Relaxed crystal structures

V2S (P4/nmm), relaxed in r2SCAN:
{"group": "P4/nmm", "origin": 2, "cell": {"a": 3.083, "c": 9.315}, "sites": [["V", "2c", 0.25, 0.25, 0.0739], ["V", "2c", 0.25, 0.25, 0.7613], ["S", "2c", 0.25, 0.25, 0.3422]]}
